Relaxed structures from a DFT study of interstitial H near the interface of HfO2 on Si(001)

They can include metastable forms and reference structures, such as a clean host or a free molecule. Learned potentials proposed many of the starting structures, and made any amorphous part.

A periodic cell (H5Hf39O90Si104, charge +1), relaxed in r2SCAN:
238
Lattice="10.8885 0 0 0 10.8885 0 -0.3885 -0.5417 31.6355" pbc="T T T"
O 1.33 9.35 0.156
O 1.199 4.147 0.266
Si 7.641 8.375 0.378
Si 0.161 10.48 0.402
Si 5.358 10.701 0.423
Si 2.412 3.071 0.533
Si 10.875 5.187 0.649
Si 7.448 3.176 0.723
Si 5.829 4.969 0.72
Si 2.392 8.216 0.678
Si 1.24 1.313 1.669
Si 9.327 9.473 1.687
Si 6.538 1.333 1.828
Si 9.307 4.02 1.913
Si 3.976 4.103 1.922
Si 6.699 6.79 1.889
Si 3.928 9.494 1.872
Si 1.144 6.745 1.963
Si 8.015 -0.021 3.098
Si 10.73 2.6 3.133
Si 2.554 0.014 3.163
Si 5.286 8.121 3.217
Si 10.63 8.15 3.192
Si 5.222 2.654 3.27
Si 2.59 5.442 3.264
Si 8.056 5.467 3.283
Si 9.357 1.301 4.527
Si 1.192 4.014 4.517
Si 1.16 9.523 4.506
Si 6.668 9.514 4.514
Si 3.877 1.313 4.614
Si 6.632 4.061 4.559
Si 3.916 6.805 4.612
Si 9.385 6.801 4.642
Si 5.294 -0.043 5.904
Si 10.702 -0.037 5.908
Si 2.527 2.694 5.936
Si 8.009 2.687 5.89
Si 5.274 5.415 5.937
Si 10.759 5.396 5.914
Si 2.524 8.172 5.905
Si 7.989 8.167 5.929
Si 1.165 1.332 7.273
Si 6.643 1.33 7.269
Si 9.369 4.05 7.254
Si 3.903 4.055 7.294
Si 1.206 6.775 7.283
Si 6.636 6.795 7.274
Si 3.914 9.504 7.262
Si 9.354 9.503 7.296
Si 2.553 -0.017 8.604
Si 5.278 2.688 8.635
Si 10.713 2.7 8.632
Si 8.013 5.428 8.598
Si 5.26 8.137 8.629
Si 10.715 8.128 8.637
Si 7.992 -0.025 8.652
Si 2.559 5.425 8.661
Si 3.889 1.332 9.99
Si 9.361 1.348 9.995
Si 1.181 4.054 10.009
Si 6.654 4.082 9.956
Si 3.933 6.779 10.016
Si 9.36 6.759 9.998
Si 1.213 9.501 9.963
Si 6.608 9.495 10.002
Si -0.132 -0.017 11.313
Si 8.012 2.748 11.321
Si 7.962 8.095 11.337
Si 2.564 8.157 11.343
Si 5.232 -0.027 11.356
Si 2.547 2.699 11.369
Si 5.296 5.398 11.355
Si 10.72 5.412 11.383
Si 6.582 1.431 12.612
Si 9.36 9.495 12.588
Si 1.194 1.334 12.738
Si 3.934 4.046 12.726
Si 1.241 6.775 12.701
Si 9.359 4.059 12.764
Si 6.63 6.732 12.759
Si 3.886 9.494 12.759
Si 7.987 0.049 13.799
Si 10.707 8.14 13.958
Si 2.56 0.015 14.136
Si -0.146 2.701 14.121
Si 5.274 2.702 14.122
Si 2.632 5.44 14.092
Si 5.253 8.103 14.091
Si 7.966 5.354 14.165
Si 6.682 9.608 15.148
Si 9.226 1.325 15.301
Si 9.395 6.787 15.37
Si 1.109 9.516 15.374
Si 3.968 1.311 15.549
Si 1.33 4.021 15.463
Si 6.593 4.019 15.608
Si 4.01 6.721 15.593
Si 8.085 8.361 16.455
Si 10.307 -0.266 16.573
Si 0.042 5.555 16.641
H 1.176 6.781 16.601
Si 2.272 7.924 16.591
Si 5.536 -0.016 16.746
Si 7.672 2.289 16.796
Si 2.915 2.943 16.894
Si 5.154 5.196 17.117
O 9.185 9.477 17.199
O 6.623 1.103 17.325
O 6.951 7.654 17.333
O 4.011 4.032 17.54
O 4.959 9.887 17.939
O 10.575 0.431 18.033
H 8.373 2.828 17.988
H 2.261 8.149 18.047
O -0.131 5.277 18.185
O 2.325 2.311 18.27
O 5.721 5.752 18.543
Hf 5.968 7.996 19.066
Hf 9.226 10.227 19.328
O 7.721 8.971 19.401
Hf 0.993 1.399 19.485
O 1.667 10.292 19.538
O 3.899 7.886 19.582
Hf 3.673 10.009 19.722
O 10.555 2.823 19.807
O 8.565 6.131 19.843
O 8.083 0.898 19.893
O 4.335 1.063 19.93
O 5.98 3.014 20.041
Hf 10.078 4.832 20.036
Hf 3.948 3.168 20.253
O 10.117 8.733 20.308
O 2.483 4.555 20.494
Hf 6.825 4.947 20.476
O 5.498 9.718 20.608
O 8.5 3.767 20.722
O 10.486 0.365 20.795
Hf 6.247 0.888 20.786
O 6.519 7.121 20.762
O 2.092 1.97 21.079
O 4.816 5.056 21.074
Hf 3.336 6.617 21.159
Hf 8.387 7.852 21.189
Hf 9.21 1.98 21.423
Hf 0.858 9.575 21.492
O 0.358 5.279 21.559
O 1.524 7.643 21.584
O 2.949 10.066 21.64
O 7.641 9.889 21.878
O 7.301 1.925 22.205
O 4.054 2.874 22.266
Hf 1.667 3.813 22.311
O 4.423 7.676 22.338
O 9.145 6.343 22.411
O 6.901 4.94 22.517
O 5.236 0.448 22.645
O -0.218 2.828 22.571
Hf 3.193 0.853 22.773
Hf 5.708 9.114 22.772
O 3.038 5.44 22.947
O 10.192 8.738 22.855
Hf 0.167 6.769 23.018
O 1.084 -0.234 23.265
Hf 5.018 4.537 23.255
O 7.431 7.967 23.251
O 9.241 0.77 23.393
O 2.045 2.263 23.698
Hf 8.629 9.761 23.73
Hf 7.848 6.012 24.034
Hf 0.216 1.485 24.111
Hf 6.781 1.491 24.123
O 0.87 5.045 24.073
O 5.98 3.251 24.431
O 1.641 7.737 24.351
O 6.695 10.357 24.425
O 3.304 -0.253 24.51
O 5.74 6.003 24.526
O 9.939 6.663 24.844
O 4.982 8.602 24.762
Hf 2.623 6.004 24.972
O 3.673 4.254 25.106
O 8.556 4.425 25.224
Hf 1.66 9.577 25.293
O 5.136 1.33 25.605
O 0.264 2.869 25.556
O 8.88 9.626 25.714
O 0.731 0.404 25.808
O 8.009 1.521 25.768
Hf 10.527 4.811 25.785
O 7.663 7.055 25.848
Hf 4.78 10.275 25.922
Hf 5.688 7.265 26.112
Hf 4.401 3.003 26.418
O 3.672 6.85 26.498
O 1.42 5.677 26.564
Hf 9.419 7.778 26.589
O 0.36 8.71 26.745
O 3.055 9.496 26.806
Hf 7.813 3.296 26.866
O 5.956 4.199 26.905
O 6.238 9.206 27.058
Hf 8.023 -0.13 27.326
Hf 0.495 1.835 27.38
O 2.525 2.703 27.351
O 9.79 3.392 27.37
O 9.9 5.999 27.52
O 9.83 0.507 27.876
O 4.502 0.327 27.956
O 7.101 1.702 28.02
Hf 2.357 6.689 28.141
O 6.136 6.74 28.118
O 8.907 8.909 28.225
O 1.443 0.232 28.564
O 3.695 5.298 28.681
Hf -0.06 9.732 28.707
O 4.75 2.958 28.768
O 7.839 4.326 28.754
Hf 3.131 9.944 28.841
Hf 5.873 4.898 28.891
Hf 10.111 4.638 29.034
O 1.646 8.479 29.02
O 0.55 2.988 29.103
O 6.943 -0.439 29.202
Hf 2.526 3.632 29.163
O 1.219 5.383 29.194
O 4.374 8.428 29.233
Hf 6.362 8.484 29.191
Hf 5.647 1.173 29.29
O 7.491 7.351 30.487
O 10.208 10.253 30.524
O 4.419 -0.047 30.642
O 2.795 2.429 30.741
O 5.359 4.869 30.802
H 7.267 2.299 30.877
O 9.777 5.131 30.922
H 2.657 6.996 31.159
O 6.086 9.01 31.57

A periodic cell (H5Hf39O90Si104, charge +1), relaxed in r2SCAN:
238
Lattice="10.8885 0 0 0 10.8885 0 -0.3885 -0.5417 31.6355" pbc="T T T"
O 1.352 9.367 0.151
O 1.217 4.16 0.255
Si 7.65 8.379 0.377
Si 0.172 10.486 0.404
Si 5.365 10.702 0.428
Si 2.424 3.077 0.532
Si 0.001 5.192 0.648
Si 7.462 3.182 0.719
Si 5.842 4.974 0.72
Si 2.406 8.226 0.678
Si 1.252 1.321 1.669
Si 9.339 9.479 1.686
Si 6.552 1.339 1.825
Si 9.323 4.025 1.912
Si 3.991 4.109 1.921
Si 6.713 6.795 1.889
Si 3.941 9.498 1.879
Si 1.158 6.754 1.961
Si 8.032 -0.011 3.098
Si 10.747 2.611 3.136
Si 2.57 0.025 3.166
Si 5.305 8.13 3.221
Si 10.647 8.16 3.193
Si 5.241 2.664 3.271
Si 2.609 5.453 3.263
Si 8.077 5.476 3.281
Si 9.377 1.312 4.53
Si 1.213 4.025 4.518
Si 1.178 9.533 4.51
Si 6.687 9.525 4.517
Si 3.897 1.323 4.615
Si 6.654 4.072 4.56
Si 3.936 6.814 4.615
Si 9.405 6.81 4.643
Si 5.316 -0.03 5.907
Si 10.725 -0.024 5.913
Si 2.551 2.707 5.938
Si 8.032 2.702 5.894
Si 5.301 5.431 5.94
Si 10.785 5.411 5.916
Si 2.545 8.183 5.909
Si 8.012 8.178 5.931
Si 1.19 1.346 7.278
Si 6.667 1.345 7.272
Si 3.931 4.069 7.29
Si 9.397 4.065 7.257
Si 1.231 6.787 7.291
Si 6.663 6.812 7.285
Si 3.936 9.517 7.264
Si 9.376 9.514 7.298
Si 2.58 -0.003 8.611
Si 5.304 2.708 8.636
Si 10.744 2.72 8.638
Si 8.049 5.444 8.606
Si 10.739 8.146 8.642
Si 5.287 8.161 8.636
Si 8.019 -0.011 8.654
Si 2.594 5.435 8.662
Si 3.917 1.354 9.991
Si 9.392 1.361 9.993
Si 1.224 4.066 10.017
Si 6.689 4.095 9.959
Si 3.965 6.795 10.016
Si 9.393 6.776 10.013
Si 1.234 9.52 9.97
Si 6.631 9.525 10.015
Si -0.103 0.013 11.326
Si 8.048 2.755 11.323
Si 7.986 8.121 11.342
Si 2.588 8.169 11.337
Si 5.263 0.022 11.372
Si 2.575 2.697 11.39
Si -0.108 5.436 11.387
Si 5.34 5.42 11.354
Si 9.384 9.523 12.587
Si 6.623 1.469 12.657
Si 3.978 4.061 12.71
Si 9.427 4.054 12.735
Si 1.29 6.8 12.729
Si 3.892 9.536 12.733
Si 1.218 1.341 12.785
Si 6.662 6.757 12.771
Si 8.021 0.064 13.835
Si -0.154 8.187 13.955
Si 2.706 5.436 14.095
Si 8.079 5.38 14.116
Si 5.237 8.147 14.058
Si 2.562 -0.018 14.178
Si -0.107 2.735 14.163
Si 5.315 2.776 14.159
Si 6.677 9.612 15.157
Si 9.266 1.333 15.338
Si 9.521 6.756 15.367
Si 4.007 1.318 15.515
Si 1.336 4.122 15.485
Si 1.139 9.446 15.46
Si 6.723 4.116 15.608
Si 3.989 6.812 15.59
Si 8.094 8.275 16.361
Si 10.279 10.55 16.595
Si 0.369 5.872 16.731
Si 2.026 7.635 16.664
Si 5.547 0.002 16.758
Si 7.704 2.318 16.821
Si 2.74 2.769 16.838
Si 5.874 5.969 16.916
O 6.87 7.369 17.156
O 9.121 9.394 17.174
O 6.624 1.144 17.317
H 3.961 4.55 17.813
O 1.911 1.857 17.869
O 4.984 9.884 17.949
H 8.381 2.834 18.035
O 3.699 3.632 17.972
O 10.434 0.322 18.093
H 2.219 8.058 18.067
O -0.032 5.419 18.23
O 5.645 5.809 18.538
Hf 5.882 8.012 19.146
O 7.668 8.859 19.255
Hf 9.124 10.188 19.355
Hf 0.894 1.333 19.466
O 3.848 7.911 19.625
O 1.602 10.234 19.559
Hf 3.611 10.034 19.689
O 10.514 2.819 19.779
O 8.501 6.102 19.831
O 8.009 0.889 19.884
O 4.281 1.086 19.874
Hf 10.071 4.829 19.963
O 5.964 3.009 20.075
Hf 3.929 3.195 20.277
O 10.066 8.694 20.3
O 2.46 4.588 20.512
Hf 6.812 4.928 20.51
O 5.469 9.719 20.579
O 8.476 3.758 20.708
O 10.414 0.335 20.81
Hf 6.184 0.934 20.764
O 6.465 7.139 20.808
O 2.079 2.018 20.983
O 4.794 5.053 21.082
Hf 3.288 6.611 21.18
Hf 8.377 7.806 21.196
Hf 9.166 1.98 21.41
O 0.296 5.26 21.538
Hf 0.818 9.547 21.483
O 1.489 7.621 21.594
O 2.917 10.075 21.617
O 7.701 9.798 21.785
O 7.266 1.913 22.203
O 4.045 2.846 22.295
Hf 1.611 3.806 22.29
O 9.104 6.319 22.421
O 4.373 7.68 22.363
O 6.874 4.911 22.535
O 5.206 0.419 22.613
O -0.259 2.808 22.558
Hf 5.696 9.086 22.742
Hf 3.17 0.835 22.771
O 10.173 8.701 22.851
O 3.008 5.422 22.953
Hf 0.133 6.743 23.018
O 1.048 -0.257 23.258
Hf 4.984 4.509 23.273
O 7.407 7.951 23.266
O 9.194 0.763 23.393
O 1.995 2.247 23.652
Hf 8.614 9.74 23.713
Hf 0.179 1.466 24.101
Hf 6.782 1.477 24.13
O 0.839 5.025 24.065
Hf 7.819 5.995 24.051
O 6.701 10.343 24.347
O 1.613 7.718 24.352
O 3.275 -0.252 24.507
O 5.955 3.233 24.453
O 5.711 5.994 24.53
O 9.912 6.645 24.846
O 4.975 8.61 24.757
Hf 2.599 5.991 24.972
O 3.651 4.237 25.109
O 8.537 4.405 25.226
Hf 1.63 9.562 25.289
O 0.246 2.853 25.546
O 5.141 1.3 25.609
O 8.861 9.607 25.699
O 0.707 0.391 25.798
O 8 1.504 25.772
Hf 10.507 4.794 25.786
O 7.641 7.035 25.861
Hf 4.74 10.261 25.931
Hf 5.667 7.266 26.11
Hf 4.405 2.987 26.414
O 3.651 6.847 26.49
O 1.402 5.66 26.561
Hf 9.4 7.767 26.589
O 0.341 8.697 26.741
O 3.027 9.495 26.807
Hf 7.802 3.286 26.879
O 5.948 4.195 26.904
O 6.225 9.212 27.046
Hf 8.008 -0.138 27.323
O 2.519 2.688 27.342
Hf 0.486 1.824 27.374
O 9.782 3.382 27.369
O 9.887 5.989 27.52
O 9.816 0.498 27.872
O 4.48 0.321 27.963
O 7.084 1.694 28.018
Hf 2.342 6.68 28.14
O 6.12 6.742 28.117
O 8.888 8.903 28.221
O 1.428 0.223 28.559
O 3.684 5.293 28.677
Hf -0.076 9.726 28.708
O 4.74 2.953 28.76
O 7.829 4.32 28.753
Hf 5.861 4.899 28.889
Hf 3.116 9.938 28.856
Hf 10.106 4.63 29.036
O 1.632 8.47 29.016
O 0.544 2.978 29.096
O 6.93 -0.442 29.197
Hf 2.519 3.622 29.156
O 1.209 5.374 29.189
O 4.364 8.426 29.227
Hf 6.356 8.481 29.196
Hf 5.631 1.167 29.294
O 7.494 7.354 30.483
O 10.207 10.248 30.525
O 4.412 -0.055 30.645
O 2.8 2.424 30.733
O 5.361 4.871 30.799
H 7.273 2.304 30.87
O 9.782 5.132 30.92
H 2.67 7.009 31.156
O 6.089 9.01 31.563

A periodic cell (H5Hf39O90Si104, charge +1), relaxed in r2SCAN:
238
Lattice="10.8885 0 0 0 10.8885 0 -0.3885 -0.5417 31.6355" pbc="T T T"
O 1.333 9.346 0.143
O 1.206 4.144 0.243
Si 7.635 8.367 0.362
Si 0.166 10.479 0.397
Si 5.348 10.688 0.418
Si 2.422 3.072 0.518
Si -0.003 5.183 0.641
Si 7.446 3.171 0.711
Si 5.83 4.968 0.706
Si 2.391 8.213 0.677
Si 1.249 1.312 1.663
Si 9.325 9.469 1.673
Si 6.536 1.326 1.815
Si 9.312 4.016 1.901
Si 3.981 4.101 1.915
Si 6.701 6.785 1.881
Si 3.926 9.487 1.877
Si 1.147 6.739 1.964
Si 8.015 -0.028 3.092
Si 10.735 2.598 3.129
Si 2.555 0.011 3.168
Si 5.29 8.114 3.22
Si 10.629 8.145 3.188
Si 5.223 2.648 3.265
Si 2.595 5.436 3.265
Si 8.06 5.46 3.278
Si 9.361 1.296 4.524
Si 1.198 4.009 4.522
Si 1.16 9.516 4.509
Si 6.673 9.509 4.517
Si 3.883 1.309 4.619
Si 6.636 4.053 4.559
Si 3.92 6.797 4.617
Si 9.389 6.795 4.644
Si 5.299 -0.048 5.912
Si 10.704 -0.043 5.913
Si 2.533 2.689 5.945
Si 8.014 2.68 5.895
Si 5.279 5.407 5.943
Si 10.766 5.392 5.923
Si 2.526 8.163 5.912
Si 7.995 8.161 5.936
Si 1.169 1.324 7.282
Si 6.651 1.324 7.282
Si 3.911 4.048 7.307
Si 9.376 4.042 7.262
Si 1.213 6.768 7.302
Si 6.641 6.788 7.283
Si 3.917 9.495 7.268
Si 9.36 9.498 7.308
Si 2.557 -0.028 8.614
Si 10.72 2.693 8.646
Si 8.022 5.422 8.608
Si 5.263 8.129 8.64
Si 8 -0.031 8.671
Si 5.287 2.682 8.653
Si 2.569 5.414 8.683
Si 10.72 8.125 8.657
Si 3.894 1.318 10.002
Si 9.372 1.343 10.018
Si 1.189 4.04 10.031
Si 6.668 4.079 9.975
Si 3.946 6.771 10.041
Si 9.363 6.751 10.018
Si 1.222 9.498 9.987
Si 6.61 9.486 10.017
Si -0.119 -0.017 11.346
Si 8.028 2.749 11.347
Si 5.234 -0.039 11.374
Si 2.553 2.674 11.393
Si 5.318 5.394 11.385
Si 10.732 5.408 11.401
Si 2.57 8.147 11.367
Si 7.956 8.084 11.358
Si 6.585 1.427 12.622
Si 9.366 9.479 12.597
Si 3.941 4.031 12.732
Si 1.247 6.768 12.729
Si 1.207 1.323 12.798
Si 9.38 4.061 12.795
Si 6.643 6.726 12.814
Si 3.893 9.482 12.787
Si 7.997 0.045 13.797
Si 10.697 8.129 13.984
Si 5.28 2.696 14.137
Si 2.649 5.415 14.104
Si 5.231 8.084 14.141
Si 2.554 -0.038 14.194
Si -0.11 2.731 14.174
Si 8.023 5.372 14.218
Si 6.7 9.592 15.145
Si 9.247 1.324 15.287
Si 1.131 9.416 15.44
Si 1.321 4.098 15.542
Si 9.498 6.742 15.468
Si 3.975 1.292 15.569
Si 6.613 4.026 15.604
Si 3.931 6.728 15.642
Si 8.131 8.343 16.427
Si 10.332 -0.278 16.544
Si 5.581 -0.009 16.744
Si 2.002 7.626 16.683
Si 7.701 2.298 16.782
Si 0.377 5.856 16.807
Si 2.939 2.962 16.887
Si 5.164 5.212 17.095
O 9.184 9.5 17.202
O 6.659 1.111 17.34
O 6.985 7.66 17.321
O 4.077 4 17.572
O 10.576 0.462 18.007
H 8.405 2.842 17.971
O 5.03 9.906 17.974
H 2.193 8.076 18.08
O 2.372 2.387 18.324
O 0.124 5.409 18.363
O 5.729 5.775 18.536
Hf 5.979 8.026 19.004
Hf 9.216 10.262 19.285
Hf 0.957 1.443 19.435
O 7.705 9.013 19.398
H 1.822 4.825 19.495
O 1.678 10.358 19.522
O 3.92 7.951 19.576
Hf 3.678 10.044 19.679
O 10.54 2.893 19.788
O 8.522 6.18 19.778
O 8.084 0.933 19.888
O 4.329 1.105 19.92
O 5.953 3.032 20.04
Hf 3.955 3.164 20.129
O 2.561 4.767 20.12
Hf 10.042 4.909 20.051
O 10.11 8.777 20.274
Hf 6.792 5.001 20.428
O 5.477 9.784 20.642
O 8.458 3.804 20.687
O 6.497 7.165 20.744
O 10.484 0.412 20.77
Hf 6.254 0.913 20.777
O 2.043 2.083 21.03
O 4.77 5.091 21.045
Hf 8.38 7.88 21.149
Hf 3.378 6.737 21.151
Hf 9.207 2.033 21.389
O 0.473 5.242 21.505
O 1.527 7.681 21.54
Hf 0.846 9.616 21.456
O 2.935 10.113 21.613
O 7.641 9.912 21.867
O 7.312 1.952 22.194
O 3.923 2.976 22.197
O 9.196 6.316 22.312
Hf 1.689 3.775 22.386
O 4.433 7.735 22.371
O 6.886 4.978 22.478
O 5.225 0.529 22.647
O -0.221 2.845 22.584
Hf 3.186 0.87 22.756
O 10.201 8.733 22.817
Hf 5.74 9.172 22.761
O 2.996 5.471 22.877
Hf 0.2 6.767 22.965
O 1.073 -0.216 23.246
Hf 5.001 4.58 23.204
O 7.464 7.965 23.21
O 9.229 0.778 23.381
O 2.028 2.254 23.723
Hf 8.651 9.761 23.708
Hf 7.865 6.02 23.993
Hf 0.177 1.478 24.116
Hf 6.798 1.505 24.114
O 0.872 5.037 24.059
O 5.888 3.228 24.349
O 1.641 7.753 24.31
O 6.713 10.37 24.375
O 3.315 -0.224 24.491
O 5.756 6.011 24.5
O 9.941 6.664 24.789
O 5.006 8.629 24.758
Hf 2.621 6.033 24.953
O 3.657 4.285 25.052
O 8.549 4.429 25.207
Hf 1.663 9.589 25.274
O 0.252 2.877 25.544
O 5.182 1.331 25.643
O 8.882 9.644 25.691
O 0.735 0.412 25.795
O 8.017 1.541 25.762
Hf 10.523 4.824 25.769
O 7.68 7.073 25.802
Hf 4.77 10.284 25.933
Hf 5.709 7.278 26.088
Hf 4.415 3.031 26.365
O 1.426 5.713 26.539
O 3.685 6.87 26.464
Hf 9.432 7.793 26.559
O 0.367 8.721 26.704
O 3.045 9.518 26.792
Hf 7.836 3.301 26.887
O 5.976 4.198 26.869
O 6.247 9.216 27.045
Hf 8.028 -0.127 27.324
O 2.545 2.716 27.317
Hf 0.509 1.848 27.371
O 9.813 3.418 27.367
O 9.906 6.017 27.495
O 9.837 0.524 27.862
O 4.509 0.311 27.966
O 7.124 1.702 28.031
Hf 2.397 6.718 28.128
O 6.152 6.744 28.091
O 8.926 8.92 28.196
O 1.45 0.246 28.55
O 3.721 5.301 28.639
O 4.767 2.958 28.74
O 7.846 4.335 28.746
Hf -0.058 9.744 28.699
Hf 5.883 4.901 28.877
Hf 3.128 9.957 28.855
Hf 10.155 4.666 29.025
O 1.635 8.492 28.999
O 0.579 3.006 29.084
Hf 2.558 3.638 29.139
O 6.942 -0.448 29.194
O 1.25 5.403 29.166
O 4.333 8.385 29.174
Hf 6.333 8.48 29.184
Hf 5.658 1.175 29.291
O 7.477 7.349 30.463
O 10.221 10.257 30.512
O 4.404 -0.079 30.62
O 2.812 2.437 30.721
O 5.359 4.867 30.782
H 7.255 2.292 30.86
O 9.802 5.142 30.906
H 2.657 6.998 31.154
O 6.064 8.991 31.542

A periodic cell (H5Hf39O90Si104, net moment 1 μB), relaxed in r2SCAN:
238
Lattice="10.8885 0 0 0 10.8885 0 -0.3885 -0.5417 31.6355" pbc="T T T"
O 1.333 9.355 0.145
O 1.204 4.156 0.245
Si 7.632 8.379 0.367
Si 0.165 10.486 0.4
Si 5.345 10.701 0.423
Si 2.418 3.081 0.526
Si -0.007 5.192 0.645
Si 7.442 3.18 0.721
Si 5.828 4.979 0.711
Si 2.389 8.223 0.688
Si 1.245 1.321 1.671
Si 9.323 9.479 1.681
Si 6.532 1.335 1.827
Si 9.309 4.026 1.911
Si 3.978 4.11 1.923
Si 6.698 6.795 1.889
Si 3.925 9.498 1.886
Si 1.143 6.748 1.972
Si 8.012 -0.019 3.104
Si 10.732 2.607 3.142
Si 2.553 0.021 3.18
Si 5.288 8.124 3.231
Si 10.626 8.154 3.2
Si 5.22 2.658 3.279
Si 2.592 5.444 3.276
Si 8.058 5.47 3.289
Si 9.359 1.304 4.539
Si 1.196 4.017 4.537
Si 1.158 9.524 4.524
Si 6.671 9.517 4.533
Si 3.88 1.318 4.634
Si 6.635 4.062 4.574
Si 3.919 6.805 4.631
Si 9.386 6.803 4.659
Si 5.297 -0.04 5.928
Si 10.702 -0.035 5.93
Si 8.013 2.689 5.912
Si 10.765 5.401 5.939
Si 2.525 8.171 5.928
Si 2.531 2.697 5.964
Si 5.278 5.416 5.96
Si 7.993 8.17 5.953
Si 1.167 1.331 7.302
Si 6.65 1.331 7.3
Si 9.376 4.049 7.281
Si 3.91 4.056 7.326
Si 1.213 6.775 7.32
Si 6.641 6.796 7.303
Si 3.917 9.501 7.287
Si 9.358 9.506 7.328
Si 2.556 -0.022 8.631
Si 8.024 5.431 8.626
Si 7.998 -0.024 8.689
Si 5.286 2.689 8.67
Si 10.718 2.7 8.665
Si 2.569 5.422 8.701
Si 5.263 8.136 8.659
Si 10.721 8.132 8.675
Si 3.892 1.324 10.019
Si 9.369 1.348 10.039
Si 6.668 4.087 9.991
Si 9.366 6.758 10.039
Si 1.222 9.503 10.008
Si 6.61 9.494 10.038
Si 1.189 4.048 10.05
Si 3.946 6.778 10.062
Si -0.122 -0.012 11.36
Si 5.232 -0.03 11.387
Si 2.553 2.679 11.405
Si 8.025 2.757 11.36
Si 5.321 5.399 11.398
Si 10.737 5.417 11.418
Si 7.959 8.092 11.371
Si 2.57 8.15 11.383
Si 6.58 1.436 12.634
Si 9.369 9.483 12.614
Si 3.949 4.029 12.743
Si 1.207 1.327 12.809
Si 9.382 4.067 12.808
Si 6.648 6.731 12.826
Si 1.26 6.764 12.752
Si 3.893 9.489 12.801
Si 7.996 0.053 13.784
Si 10.702 8.128 13.974
Si 5.278 2.695 14.139
Si 2.663 5.413 14.101
Si 5.235 8.087 14.142
Si 2.551 -0.03 14.197
Si -0.108 2.737 14.178
Si 8.026 5.378 14.222
Si 6.697 9.61 15.138
Si 9.236 1.331 15.282
Si 1.123 9.422 15.429
Si 1.329 4.109 15.543
Si 9.508 6.751 15.461
Si 3.975 1.296 15.576
Si 6.609 4.026 15.601
Si 3.939 6.722 15.641
Si 8.137 8.354 16.396
Si 10.329 -0.271 16.517
Si 5.583 -0.003 16.734
Si 2.008 7.633 16.654
Si 7.694 2.299 16.768
Si 0.389 5.873 16.78
Si 2.942 2.973 16.88
Si 5.167 5.21 17.083
O 9.185 9.507 17.196
O 6.654 1.117 17.348
O 7.008 7.662 17.314
O 4.079 4.005 17.602
O 10.585 0.463 17.992
H 8.403 2.849 17.955
H 2.214 8.1 18.046
O 5.038 9.903 17.974
O 2.382 2.397 18.332
O 0.124 5.418 18.342
O 5.742 5.78 18.527
Hf 5.982 8.028 18.971
Hf 9.217 10.264 19.259
Hf 0.954 1.439 19.413
O 7.694 9.028 19.4
H 1.81 4.808 19.508
O 1.677 10.357 19.521
O 3.92 7.951 19.573
Hf 3.678 10.041 19.664
O 10.548 2.897 19.784
O 8.524 6.196 19.784
O 8.086 0.934 19.879
O 4.329 1.105 19.915
O 5.951 3.039 20.032
Hf 10.041 4.916 20.012
Hf 3.956 3.158 20.087
O 2.52 4.736 20.167
O 10.098 8.786 20.275
Hf 6.785 5.013 20.407
O 5.464 9.792 20.65
O 8.452 3.811 20.658
O 6.488 7.175 20.729
O 10.481 0.418 20.758
Hf 6.256 0.912 20.767
O 2.037 2.061 21.027
O 4.76 5.106 21.023
Hf 3.377 6.747 21.145
Hf 8.361 7.892 21.14
Hf 9.204 2.044 21.365
Hf 0.843 9.628 21.446
O 0.433 5.26 21.497
O 1.518 7.689 21.538
O 2.935 10.118 21.608
O 7.615 9.938 21.876
O 7.313 1.963 22.181
O 3.919 2.986 22.169
Hf 1.676 3.785 22.339
O 9.171 6.344 22.33
O 4.425 7.738 22.373
O 6.874 4.992 22.465
O 5.222 0.552 22.644
O -0.227 2.854 22.57
Hf 3.18 0.892 22.73
O 10.192 8.753 22.822
Hf 5.721 9.19 22.759
O 2.987 5.473 22.868
Hf 0.182 6.78 22.958
O 1.07 -0.203 23.238
Hf 4.99 4.585 23.184
O 7.442 7.984 23.208
O 9.223 0.789 23.382
O 2.025 2.277 23.702
Hf 8.638 9.775 23.702
O 0.859 5.052 24.047
Hf 7.846 6.033 23.985
Hf 0.178 1.493 24.1
Hf 6.789 1.519 24.097
O 5.889 3.243 24.332
O 1.635 7.763 24.307
O 6.689 10.386 24.386
O 3.311 -0.209 24.48
O 5.738 6.019 24.493
O 9.932 6.677 24.792
O 4.989 8.636 24.758
Hf 2.609 6.035 24.938
O 3.649 4.29 25.049
O 8.536 4.441 25.2
Hf 1.661 9.603 25.26
O 0.245 2.887 25.536
O 5.168 1.353 25.638
O 8.865 9.653 25.688
O 0.73 0.425 25.786
O 8.001 1.551 25.758
Hf 10.512 4.834 25.758
O 7.666 7.082 25.8
Hf 4.768 10.301 25.92
Hf 5.693 7.285 26.083
Hf 4.397 3.042 26.368
O 1.414 5.715 26.529
O 3.67 6.871 26.459
Hf 9.423 7.803 26.551
O 0.356 8.735 26.695
O 3.042 9.529 26.783
Hf 7.822 3.31 26.876
O 5.963 4.207 26.867
O 6.237 9.226 27.043
Hf 8.016 -0.117 27.318
O 2.53 2.724 27.32
Hf 0.497 1.856 27.362
O 9.799 3.424 27.358
O 9.895 6.026 27.491
O 9.828 0.531 27.855
O 4.502 0.325 27.962
O 7.116 1.713 28.029
Hf 2.378 6.718 28.116
O 6.138 6.753 28.091
O 8.916 8.928 28.193
O 1.442 0.253 28.543
O 3.705 5.308 28.642
O 4.756 2.967 28.742
O 7.836 4.346 28.74
Hf -0.066 9.752 28.693
Hf 3.123 9.964 28.842
Hf 5.87 4.909 28.877
Hf 10.134 4.67 29.02
O 1.63 8.496 28.987
O 0.561 3.01 29.08
Hf 2.539 3.644 29.143
O 6.936 -0.437 29.19
O 1.233 5.406 29.159
O 4.334 8.404 29.18
Hf 6.332 8.49 29.184
Hf 5.65 1.184 29.29
O 7.473 7.361 30.466
O 10.222 10.259 30.511
O 4.404 -0.063 30.622
O 2.8 2.446 30.723
O 5.36 4.875 30.784
H 7.246 2.299 30.868
O 9.798 5.143 30.905
H 2.654 7.008 31.162
O 6.062 9.005 31.543
